Relaxed structures from a DFT study of Pb on Si's site at the Frank partial of interstitial type in Si (Fd-3m)

They can include metastable forms and reference structures, such as a clean host or a free molecule. Learned potentials proposed many of the starting structures, and made any amorphous part.

The defect in the dipole's cell (PbSi623), relaxed in r2SCAN:
624
Lattice="20.0514 -20.3168 -0.0005 20.2121 20.3168 -0.0013 0 0 15.3992" pbc="T T T"
Si 25.357 -12.394 0.021
Si 18.653 -9.746 0.019
Si 14.116 -9.159 0.004
Si 20.9 -9.003 0.04
Si 14.133 -6.768 0.043
Si 25.564 6.785 0.038
Si 18.797 9.019 0.039
Si 25.58 9.178 0.001
Si 21.045 9.77 0.017
Si 14.335 12.397 0.021
Si 25.369 -10.051 0.059
Si 27.653 -9.524 0.103
Si 27.646 -7.144 0.119
Si 20.922 -6.654 0.079
Si 29.909 -6.568 0.132
Si 23.2 -5.969 0.1
Si 16.367 -5.896 0.068
Si 23.241 -3.593 0.14
Si 16.38 -3.516 0.118
Si 11.797 -2.811 0.12
Si 18.658 -2.737 0.128
Si 21.035 2.75 0.127
Si 27.899 2.82 0.113
Si 23.314 3.53 0.115
Si 16.45 3.604 0.14
Si 23.329 5.91 0.064
Si 16.494 5.98 0.1
Si 9.776 6.562 0.132
Si 18.773 6.668 0.078
Si 12.04 7.143 0.119
Si 12.036 9.524 0.103
Si 14.321 10.054 0.059
Si 29.922 -4.175 0.18
Si 25.526 -2.886 0.166
Si 18.708 -0.365 0.192
Si 20.983 0.377 0.191
Si 14.164 2.895 0.167
Si 9.757 4.165 0.177
Si 25.514 -0.463 0.275
Si 14.174 0.474 0.28
Si 11.914 -0.294 0.425
Si 27.773 0.303 0.424
Si 8.3 -1.339 1.471
Si 31.382 1.354 1.466
Si 6.012 -1.135 1.597
Si 33.738 -1.12 1.65
Si 35.846 -1.949 1.746
Si 5.955 1.126 1.654
Si 33.665 1.144 1.658
Si 3.845 1.957 1.738
Si 22.088 18.347 1.731
Si 19.941 19.157 1.75
Si 19.781 -19.148 1.765
Si 17.568 -15.989 1.84
Si 6.385 -4.768 1.839
Si 8.502 -3.634 1.839
Si 37.857 1.984 1.756
Si 31.188 3.654 1.83
Si 22.131 16.006 1.835
Si 24.118 -16.06 1.869
Si 19.76 -15.198 1.857
Si 26.442 -13.251 1.945
Si 13.074 -13.185 1.876
Si 19.757 -12.867 1.899
Si 15.264 -12.222 1.891
Si 21.991 -12.141 1.921
Si 15.272 -9.866 1.927
Si 10.808 -9.572 1.889
Si 17.501 -9.013 1.948
Si 10.854 -7.193 1.886
Si 33.328 -4.744 1.906
Si 35.622 -4.25 1.869
Si 6.362 4.74 1.898
Si 33.296 4.811 1.855
Si 28.841 7.213 1.883
Si 22.194 9.03 1.945
Si 28.886 9.592 1.889
Si 24.422 9.887 1.922
Si 17.706 12.15 1.922
Si 24.43 12.245 1.885
Si 19.939 12.883 1.897
Si 13.251 13.25 1.949
Si 26.612 13.223 1.864
Si 19.937 15.215 1.854
Si 28.738 -10.441 2.031
Si 22.01 -9.806 1.962
Si 24.285 -9.181 1.986
Si 30.997 -7.496 2.042
Si 24.305 -6.818 2.022
Si 17.517 -6.652 1.989
Si 26.585 -6.202 2.047
Si 12.975 -6.03 1.971
Si 19.779 -5.879 2.008
Si 12.965 -3.593 2.035
Si 19.81 -3.516 2.049
Si 15.225 -2.735 2.05
Si 24.469 2.748 2.046
Si 19.882 3.529 2.048
Si 26.731 3.605 2.028
Si 19.915 5.893 2.006
Si 26.721 6.045 1.966
Si 13.107 6.208 2.047
Si 22.178 6.668 1.986
Si 15.387 6.826 2.022
Si 8.694 7.497 2.042
Si 15.409 9.189 1.986
Si 17.685 9.815 1.962
Si 10.953 10.443 2.032
Si 26.618 -3.794 2.082
Si 28.896 -3.153 2.136
Si 22.098 -2.787 2.067
Si 22.122 -0.411 2.124
Si 17.568 0.422 2.124
Si 17.594 2.798 2.067
Si 10.791 3.157 2.136
Si 13.07 3.801 2.083
Si 15.302 -0.34 2.177
Si 24.387 0.351 2.174
Si 28.81 -0.713 2.421
Si 10.878 0.719 2.424
Si 8.828 -0.07 3.333
Si 30.86 0.079 3.33
Si 5.037 -1.927 3.544
Si 32.533 -1.588 3.57
Si 2.882 -1.159 3.647
Si 7.159 1.596 3.572
Si 34.658 1.943 3.572
Si 20.782 -18.34 3.692
Si 36.846 -1.141 3.667
Si 2.862 1.154 3.67
Si 36.814 1.173 3.65
Si 18.931 18.354 3.681
Si 20.836 -15.997 3.777
Si 23.051 -15.259 3.798
Si 16.467 -15.225 3.769
Si 16.431 -12.903 3.81
Si 23.081 -12.946 3.842
Si 18.644 -12.096 3.827
Si 11.951 -10.221 3.82
Si 9.704 -6.538 3.8
Si 5.182 -4.216 3.756
Si 9.725 -4.148 3.786
Si 32.244 -3.874 3.821
Si 7.446 3.882 3.819
Si 29.966 4.167 3.782
Si 34.509 4.235 3.757
Si 29.987 6.56 3.799
Si 32.116 7.735 3.801
Si 27.739 10.25 3.814
Si 21.05 12.11 3.825
Si 27.783 12.614 3.794
Si 23.263 12.918 3.807
Si 16.614 12.957 3.842
Si 23.227 15.24 3.766
Si 16.642 15.272 3.798
Si 18.859 16.011 3.774
Si 25.36 -12.391 3.871
Si 25.373 -10.047 3.909
Si 18.648 -9.755 3.869
Si 14.114 -9.159 3.855
Si 20.897 -9.008 3.89
Si 14.131 -6.768 3.893
Si 20.92 -6.657 3.929
Si 23.199 -5.97 3.95
Si 16.366 -5.896 3.918
Si 23.328 5.911 3.914
Si 16.494 5.979 3.949
Si 18.774 6.668 3.929
Si 25.563 6.785 3.888
Si 18.798 9.018 3.89
Si 25.579 9.178 3.85
Si 21.046 9.769 3.867
Si 14.322 10.053 3.91
Si 14.336 12.395 3.874
Si 27.657 -9.519 3.952
Si 27.652 -7.137 3.968
Si 29.916 -6.556 3.981
Si 29.932 -4.159 4.026
Si 23.24 -3.594 3.989
Si 16.379 -3.516 3.968
Si 25.526 -2.885 4.016
Si 11.797 -2.811 3.969
Si 18.657 -2.737 3.978
Si 18.707 -0.365 4.041
Si 20.981 0.378 4.04
Si 21.035 2.75 3.976
Si 27.895 2.825 3.966
Si 14.164 2.895 4.017
Si 23.314 3.531 3.964
Si 16.451 3.604 3.989
Si 9.758 4.165 4.027
Si 9.777 6.562 3.982
Si 12.041 7.143 3.969
Si 12.037 9.524 3.953
Si 25.516 -0.463 4.126
Si 14.174 0.474 4.129
Si 11.914 -0.294 4.275
Si 27.775 0.305 4.27
Si 8.301 -1.339 5.322
Si 31.388 1.354 5.318
Si 6.014 -1.136 5.447
Si 33.675 1.144 5.447
Si 33.732 -1.117 5.502
Si 5.967 1.126 5.506
Si 19.754 -19.147 5.602
Si 35.843 -1.944 5.59
Si 3.862 1.958 5.59
Si 37.819 1.98 5.587
Si 22.09 18.348 5.582
Si 19.943 19.158 5.601
Si 24.122 -16.059 5.719
Si 17.562 -15.994 5.687
Si 19.757 -15.201 5.705
Si 13.078 -13.201 5.716
Si 19.755 -12.87 5.748
Si 15.263 -12.228 5.738
Si 10.802 -9.563 5.74
Si 10.851 -7.187 5.737
Si 6.386 -4.768 5.689
Si 33.328 -4.73 5.749
Si 35.624 -4.245 5.72
Si 8.503 -3.634 5.689
Si 31.189 3.651 5.685
Si 6.365 4.741 5.748
Si 33.304 4.789 5.689
Si 28.837 7.213 5.734
Si 28.884 9.593 5.738
Si 24.431 12.244 5.736
Si 19.939 12.883 5.747
Si 26.613 13.223 5.714
Si 19.936 15.214 5.704
Si 22.13 16.006 5.685
Si 26.444 -13.25 5.794
Si 21.989 -12.142 5.769
Si 15.271 -9.87 5.775
Si 22.01 -9.807 5.811
Si 24.285 -9.181 5.835
Si 17.5 -9.016 5.797
Si 17.516 -6.654 5.838
Si 12.974 -6.027 5.82
Si 26.718 6.045 5.818
Si 22.178 6.668 5.836
Si 22.194 9.03 5.795
Si 15.41 9.187 5.836
Si 17.684 9.818 5.811
Si 24.423 9.886 5.773
Si 17.705 12.154 5.769
Si 13.25 13.26 5.795
Si 28.74 -10.439 5.881
Si 30.999 -7.492 5.89
Si 24.305 -6.818 5.871
Si 26.585 -6.2 5.896
Si 19.778 -5.881 5.857
Si 26.62 -3.793 5.931
Si 12.964 -3.592 5.885
Si 19.809 -3.517 5.899
Si 22.096 -2.787 5.916
Si 15.225 -2.734 5.9
Si 24.466 2.748 5.897
Si 17.594 2.798 5.917
Si 19.883 3.529 5.898
Si 26.727 3.607 5.881
Si 13.07 3.801 5.933
Si 19.916 5.892 5.856
Si 13.107 6.208 5.897
Si 15.388 6.825 5.871
Si 8.695 7.499 5.891
Si 10.955 10.445 5.881
Si 28.898 -3.149 5.984
Si 22.119 -0.411 5.971
Si 15.302 -0.339 6.027
Si 17.568 0.422 5.974
Si 24.384 0.351 6.021
Si 10.791 3.157 5.986
Si 28.81 -0.709 6.269
Si 10.878 0.719 6.275
Si 8.83 -0.071 7.185
Si 30.857 0.083 7.18
Si 5.037 -1.927 7.395
Si 32.53 -1.584 7.423
Si 7.161 1.596 7.428
Si 34.657 1.947 7.364
Si 20.778 -18.34 7.522
Si 2.883 -1.159 7.498
Si 36.842 -1.141 7.514
Si 2.86 1.154 7.51
Si 36.811 1.173 7.502
Si 18.928 18.355 7.529
Si 20.836 -15.998 7.624
Si 23.051 -15.26 7.646
Si 16.465 -15.226 7.617
Si 5.182 -4.216 7.605
Si 9.726 -4.148 7.638
Si 29.964 4.168 7.632
Si 34.507 4.234 7.603
Si 29.986 6.56 7.648
Si 32.116 7.734 7.637
Si 27.783 12.615 7.644
Si 23.227 15.24 7.615
Si 16.642 15.273 7.648
Si 18.859 16.012 7.624
Si 16.431 -12.904 7.658
Si 23.08 -12.947 7.691
Si 25.359 -12.391 7.72
Si 18.643 -12.097 7.676
Si 11.951 -10.221 7.663
Si 18.648 -9.756 7.718
Si 14.114 -9.159 7.702
Si 20.896 -9.009 7.739
Si 14.131 -6.768 7.741
Si 9.704 -6.538 7.653
Si 32.243 -3.871 7.669
Si 7.446 3.882 7.67
Si 25.563 6.785 7.741
Si 18.798 9.018 7.738
Si 25.579 9.178 7.702
Si 21.046 9.77 7.717
Si 27.738 10.25 7.664
Si 21.05 12.111 7.675
Si 14.336 12.396 7.718
Si 23.263 12.918 7.657
Si 16.614 12.958 7.691
Si 25.372 -10.048 7.758
Si 27.657 -9.519 7.802
Si 27.651 -7.138 7.817
Si 20.919 -6.658 7.778
Si 29.915 -6.557 7.83
Si 23.198 -5.971 7.799
Si 16.366 -5.896 7.766
Si 23.239 -3.595 7.838
Si 16.379 -3.516 7.817
Si 11.797 -2.81 7.82
Si 18.657 -2.737 7.828
Si 21.035 2.749 7.827
Si 27.892 2.824 7.817
Si 23.314 3.53 7.816
Si 16.451 3.604 7.84
Si 23.328 5.911 7.766
Si 16.495 5.979 7.8
Si 9.777 6.562 7.831
Si 18.774 6.668 7.778
Si 12.041 7.143 7.819
Si 12.037 9.525 7.802
Si 14.322 10.053 7.757
Si 29.931 -4.161 7.874
Si 25.524 -2.888 7.864
Si 18.707 -0.365 7.891
Si 20.982 0.377 7.89
Si 14.164 2.895 7.867
Si 9.758 4.166 7.877
Si 25.508 -0.466 7.972
Si 14.174 0.474 7.98
Si 11.914 -0.294 8.126
Si 27.763 0.302 8.114
Si 8.301 -1.339 9.173
Si 33.662 1.15 9.237
Si 31.372 1.36 9.17
Si 6.013 -1.135 9.298
Si 19.774 -19.148 9.44
Si 35.838 -1.947 9.437
Si 33.73 -1.111 9.356
Si 5.956 1.126 9.356
Si 3.847 1.956 9.44
Si 37.845 1.98 9.426
Si 22.088 18.347 9.432
Si 19.942 19.158 9.449
Si 17.565 -15.994 9.534
Si 6.385 -4.768 9.54
Si 8.502 -3.634 9.54
Si 31.185 3.659 9.538
Si 33.295 4.809 9.526
Si 22.131 16.006 9.534
Si 24.118 -16.06 9.569
Si 19.758 -15.2 9.552
Si 26.442 -13.251 9.644
Si 13.074 -13.186 9.557
Si 19.756 -12.869 9.596
Si 15.264 -12.223 9.585
Si 21.99 -12.143 9.618
Si 15.271 -9.867 9.623
Si 10.807 -9.572 9.591
Si 17.5 -9.014 9.645
Si 10.854 -7.193 9.587
Si 33.327 -4.742 9.592
Si 35.621 -4.248 9.57
Si 6.362 4.74 9.598
Si 28.838 7.216 9.583
Si 22.194 9.03 9.645
Si 28.885 9.594 9.588
Si 24.422 9.887 9.624
Si 17.706 12.151 9.617
Si 24.43 12.245 9.586
Si 19.939 12.883 9.596
Si 26.613 13.223 9.565
Si 13.25 13.251 9.642
Si 19.936 15.215 9.553
Si 28.738 -10.441 9.73
Si 22.009 -9.808 9.66
Si 24.284 -9.184 9.685
Si 30.997 -7.494 9.739
Si 24.302 -6.821 9.72
Si 17.516 -6.653 9.687
Si 26.581 -6.207 9.745
Si 12.975 -6.029 9.67
Si 19.778 -5.88 9.706
Si 12.965 -3.593 9.735
Si 19.81 -3.517 9.748
Si 15.225 -2.735 9.75
Si 24.468 2.746 9.748
Si 19.882 3.529 9.748
Si 26.729 3.604 9.737
Si 19.915 5.892 9.706
Si 26.721 6.044 9.669
Si 13.107 6.208 9.747
Si 22.178 6.668 9.687
Si 15.387 6.826 9.721
Si 8.694 7.497 9.741
Si 15.409 9.189 9.685
Si 17.685 9.816 9.659
Si 10.953 10.444 9.73
Si 26.613 -3.801 9.78
Si 28.888 -3.16 9.831
Si 22.097 -2.788 9.766
Si 22.12 -0.411 9.822
Si 17.569 0.422 9.824
Si 17.594 2.798 9.767
Si 10.792 3.158 9.836
Si 13.07 3.801 9.783
Si 15.303 -0.34 9.877
Si 24.385 0.349 9.872
Si 28.784 -0.726 10.102
Si 10.878 0.72 10.125
Si 8.828 -0.069 11.034
Si 30.823 0.061 11.011
Si 34.744 2.053 11.039
Si 5.035 -1.926 11.245
Si 32.496 -1.612 11.247
Si 2.88 -1.158 11.348
Si 36.83 1.175 11.333
Si 7.157 1.596 11.275
Si 20.762 -18.341 11.381
Si 36.83 -1.14 11.362
Si 2.847 1.155 11.365
Si 34.522 4.296 11.432
Si 18.92 18.358 11.378
Si 20.831 -15.999 11.474
Si 23.047 -15.262 11.497
Si 16.482 -15.196 11.46
Si 16.441 -12.881 11.506
Si 23.078 -12.949 11.541
Si 18.652 -12.085 11.525
Si 11.957 -10.226 11.518
Si 9.706 -6.539 11.502
Si 5.181 -4.216 11.455
Si 9.726 -4.149 11.488
Si 32.23 -3.896 11.508
Si 7.445 3.882 11.519
Si 29.959 4.184 11.481
Si 29.995 6.572 11.497
Si 32.127 7.729 11.495
Si 27.739 10.249 11.515
Si 21.05 12.111 11.525
Si 27.784 12.614 11.494
Si 23.262 12.919 11.507
Si 16.614 12.953 11.538
Si 23.225 15.241 11.466
Si 16.645 15.265 11.494
Si 18.858 16.014 11.473
Si 25.357 -12.394 11.57
Si 25.369 -10.051 11.608
Si 18.652 -9.748 11.567
Si 14.116 -9.159 11.553
Si 20.899 -9.004 11.588
Si 14.133 -6.768 11.592
Si 20.92 -6.655 11.628
Si 23.198 -5.971 11.649
Si 16.367 -5.896 11.617
Si 23.329 5.91 11.615
Si 16.494 5.98 11.649
Si 18.773 6.668 11.628
Si 25.564 6.785 11.591
Si 18.797 9.019 11.588
Si 25.58 9.178 11.551
Si 21.045 9.77 11.567
Si 14.321 10.054 11.608
Si 14.335 12.397 11.57
Si 27.653 -9.524 11.652
Si 27.646 -7.144 11.667
Si 29.91 -6.566 11.68
Si 29.919 -4.173 11.723
Si 23.238 -3.597 11.689
Si 16.38 -3.516 11.667
Si 25.522 -2.892 11.714
Si 11.797 -2.811 11.67
Si 18.658 -2.737 11.678
Si 18.708 -0.365 11.741
Si 20.983 0.377 11.74
Si 21.035 2.75 11.677
Si 27.9 2.814 11.67
Si 14.164 2.895 11.717
Si 23.313 3.53 11.666
Si 16.451 3.604 11.689
Si 9.757 4.165 11.726
Si 9.776 6.562 11.681
Si 12.04 7.143 11.669
Si 12.036 9.525 11.652
Si 25.51 -0.471 11.822
Si 14.174 0.474 11.829
Si 11.914 -0.294 11.975
Si 27.767 0.291 11.969
Si 8.301 -1.339 13.021
Si 31.068 1.343 13.007
Si 6.013 -1.135 13.147
Si 33.69 -1.289 13.194
Si 5.957 1.126 13.205
Pb 33.657 1.228 13.156
Si 19.738 -19.142 13.298
Si 35.846 -1.962 13.289
Si 3.848 1.957 13.289
Si 37.803 1.995 13.283
Si 22.083 18.351 13.281
Si 19.934 19.162 13.299
Si 24.118 -16.06 13.419
Si 17.555 -15.979 13.386
Si 19.754 -15.199 13.404
Si 13.087 -13.207 13.415
Si 19.755 -12.867 13.447
Si 15.268 -12.223 13.437
Si 10.807 -9.571 13.44
Si 10.854 -7.193 13.437
Si 6.385 -4.768 13.389
Si 33.327 -4.734 13.448
Si 35.633 -4.265 13.422
Si 8.503 -3.634 13.389
Si 31.172 3.645 13.377
Si 6.362 4.74 13.447
Si 33.31 4.778 13.389
Si 28.842 7.214 13.434
Si 28.886 9.592 13.438
Si 24.43 12.245 13.435
Si 19.938 12.884 13.446
Si 26.613 13.223 13.414
Si 19.934 15.216 13.403
Si 22.128 16.009 13.384
Si 26.442 -13.252 13.494
Si 21.989 -12.143 13.469
Si 15.273 -9.867 13.475
Si 22.008 -9.808 13.511
Si 24.283 -9.185 13.535
Si 17.502 -9.012 13.496
Si 17.517 -6.652 13.538
Si 12.975 -6.029 13.52
Si 26.724 6.043 13.517
Si 22.178 6.668 13.536
Si 22.194 9.03 13.495
Si 15.409 9.189 13.535
Si 17.684 9.817 13.51
Si 24.422 9.887 13.473
Si 17.704 12.152 13.468
Si 13.25 13.256 13.494
Si 28.738 -10.441 13.58
Si 30.997 -7.495 13.59
Si 24.301 -6.822 13.571
Si 26.58 -6.209 13.596
Si 19.779 -5.879 13.557
Si 26.611 -3.804 13.63
Si 12.965 -3.593 13.585
Si 19.81 -3.516 13.599
Si 22.097 -2.788 13.617
Si 15.226 -2.735 13.599
Si 24.469 2.746 13.596
Si 17.594 2.799 13.617
Si 19.882 3.529 13.598
Si 26.73 3.603 13.58
Si 13.07 3.801 13.632
Si 19.915 5.892 13.556
Si 13.107 6.208 13.597
Si 15.387 6.826 13.571
Si 8.694 7.497 13.591
Si 10.953 10.443 13.581
Si 28.889 -3.173 13.686
Si 22.122 -0.411 13.672
Si 15.303 -0.34 13.727
Si 24.387 0.35 13.721
Si 17.569 0.422 13.673
Si 10.791 3.157 13.686
Si 28.791 -0.741 13.979
Si 10.878 0.719 13.974
Si 8.828 -0.069 14.883
Si 30.837 0.046 14.897
Si 5.035 -1.926 15.093
Si 32.517 -1.621 15.138
Si 7.156 1.596 15.124
Si 20.76 -18.341 15.228
Si 2.879 -1.158 15.196
Si 36.831 -1.141 15.216
Si 2.846 1.155 15.211
Si 36.86 1.175 15.226
Si 18.921 18.357 15.228
Si 20.831 -15.998 15.324
Si 23.048 -15.262 15.346
Si 16.483 -15.194 15.324
Si 5.181 -4.215 15.304
Si 9.726 -4.149 15.337
Si 34.757 2.035 15.297
Si 29.964 4.176 15.329
Si 34.519 4.307 15.33
Si 29.996 6.566 15.348
Si 32.127 7.727 15.342
Si 27.784 12.614 15.344
Si 23.225 15.241 15.314
Si 18.859 16.012 15.325
Si 16.442 -12.879 15.361
Si 23.078 -12.949 15.391
Si 18.654 -12.084 15.377
Si 11.957 -10.227 15.364
Si 9.705 -6.539 15.351
Si 32.233 -3.903 15.383
Si 7.445 3.882 15.369
Si 27.739 10.249 15.364
Si 21.05 12.111 15.374
Si 23.262 12.919 15.356
Si 16.615 12.95 15.394
Si 16.647 15.262 15.352
